Relaxed surfaces of ReNb2 (P-3m1)

Miller indices refer to the conventional cell with roughly a = 4.5 Å, c = 2.8 Å. A slab's termination, or an adsorbate's site, needn't be the most stable one. Unless it was free, the lattice is the bulk crystal's, which may come from another functional.

A (0001) slab (12 Nb and 6 Re atoms), relaxed in r2SCAN:
18
Lattice="4.527 0 0 -2.2635 3.9205 0 0 0 30.6965" pbc="T T F"
Nb 2.263 1.307 7.552
Re 0 0 8.461
Nb 0 2.614 9.144
Nb 2.263 1.307 10.206
Re 0 0 11.113
Nb 0 2.614 12.048
Nb 2.263 1.307 13.013
Re 0 0 13.954
Nb 0 2.614 14.86
Nb 2.263 1.307 15.837
Re 0 0 16.742
Nb 0 2.614 17.683
Nb 2.263 1.307 18.648
Re 0 0 19.583
Nb 0 2.614 20.491
Nb 2.263 1.307 21.552
Re 0 0 22.235
Nb 0 2.614 23.145

A (01-11) slab (14 Nb and 7 Re atoms), relaxed in r2SCAN:
21
Lattice="4.527 0 0 -2.2635 4.8251 0 0 0 28.511" pbc="T T F"
Nb 2.263 1.537 7.365
Nb 0 3.227 7.384
Re 2.263 4.814 7.59
Nb 2.263 0.036 9.698
Re 0 1.635 9.658
Nb 2.263 3.216 9.658
Nb 0 0.054 11.962
Nb 2.263 1.682 11.978
Re 0 3.28 11.972
Nb 0 1.699 14.247
Re 2.263 0.094 14.255
Nb 2.263 3.314 14.264
Nb 0 0.134 16.548
Re 2.263 1.734 16.539
Nb 0 3.331 16.533
Nb 2.263 0.152 18.813
Nb 0 1.797 18.853
Re 2.263 3.378 18.853
Re 0 0.199 20.921
Nb 2.263 1.786 21.127
Nb 0 3.476 21.146

A (10-10) slab (8 Nb and 4 Re atoms), relaxed in r2SCAN:
12
Lattice="2.8128 0 0 0 4.527 0 0 0 29.1551" pbc="T T F"
Nb 1.772 0 7.513
Re 2.756 2.263 8.739
Nb 0.896 0 9.985
Nb 1.873 2.263 11.312
Re 2.799 0 12.626
Nb 0.919 2.263 13.93
Nb 1.894 0 15.225
Re 0.014 2.263 16.529
Nb 0.94 0 17.843
Nb 1.917 2.263 19.17
Re 0.057 0 20.416
Nb 1.041 2.263 21.642

A (11-20) slab (14 Nb and 7 Re atoms), relaxed in r2SCAN:
21
Lattice="2.8128 0 0 0 7.8409 0 0 0 28.3609" pbc="T T F"
Nb 1.87 2.593 7.39
Nb 0.942 5.248 7.39
Re 0 0 7.596
Re 0 3.92 9.615
Nb 0.903 1.325 9.659
Nb 1.91 6.516 9.659
Re 0 0 11.927
Nb 1.882 2.617 11.915
Nb 0.931 5.223 11.915
Nb 0.919 1.308 14.18
Re 0 3.92 14.18
Nb 1.894 6.533 14.18
Re 0 0 16.434
Nb 1.882 2.617 16.446
Nb 0.931 5.223 16.446
Nb 0.903 1.325 18.701
Re 0 3.92 18.746
Nb 1.91 6.516 18.701
Re 0 0 20.765
Nb 1.87 2.593 20.971
Nb 0.942 5.248 20.971

A (01-12) slab (20 Nb and 10 Re atoms), relaxed in r2SCAN:
30
Lattice="4.527 0 0 0 8.3302 0 0 0 27.5553" pbc="T T F"
Nb 2.263 7.801 7.58
Re 0 0.994 8.068
Nb 2.263 2.486 8.214
Nb 0 4.127 8.659
Re 2.263 5.582 9.226
Nb 0 7.09 9.518
Nb 2.263 0.348 10.064
Re 0 1.906 10.443
Nb 2.263 3.441 10.85
Nb 0 4.983 11.352
Re 2.263 6.531 11.807
Nb 0 8.072 12.229
Nb 2.263 1.309 12.683
Re 0 2.857 13.118
Nb 2.263 4.387 13.541
Nb 0 5.952 14.015
Re 2.263 7.482 14.437
Nb 0 0.699 14.872
Nb 2.263 2.266 15.326
Re 0 3.807 15.748
Nb 2.263 5.355 16.203
Nb 0 6.898 16.706
Re 2.263 0.102 17.113
Nb 0 1.66 17.491
Nb 2.263 3.249 18.038
Re 0 4.756 18.329
Nb 2.263 6.212 18.896
Nb 0 7.853 19.342
Re 2.263 1.014 19.487
Nb 0 2.537 19.975
